Relaxed crystal structures

Ag8Se (I4/mmm), relaxed in HSE06:
{"group": "I4/mmm", "cell": {"a": 9.036, "c": 3.996}, "sites": [["Ag", "8h", 0.3311, 0.3311, 0], ["Ag", "8i", 0.3362, 0, 0], ["Se", "2a", 0, 0, 0]]}

ZnSe2 (P-421m), relaxed in HSE06:
{"group": "P-42_1m", "cell": {"a": 5.321, "c": 6.072}, "sites": [["Zn", "2a", 0, 0, 0], ["Se", "4e", 0.1573, 0.6573, 0.2377]]}
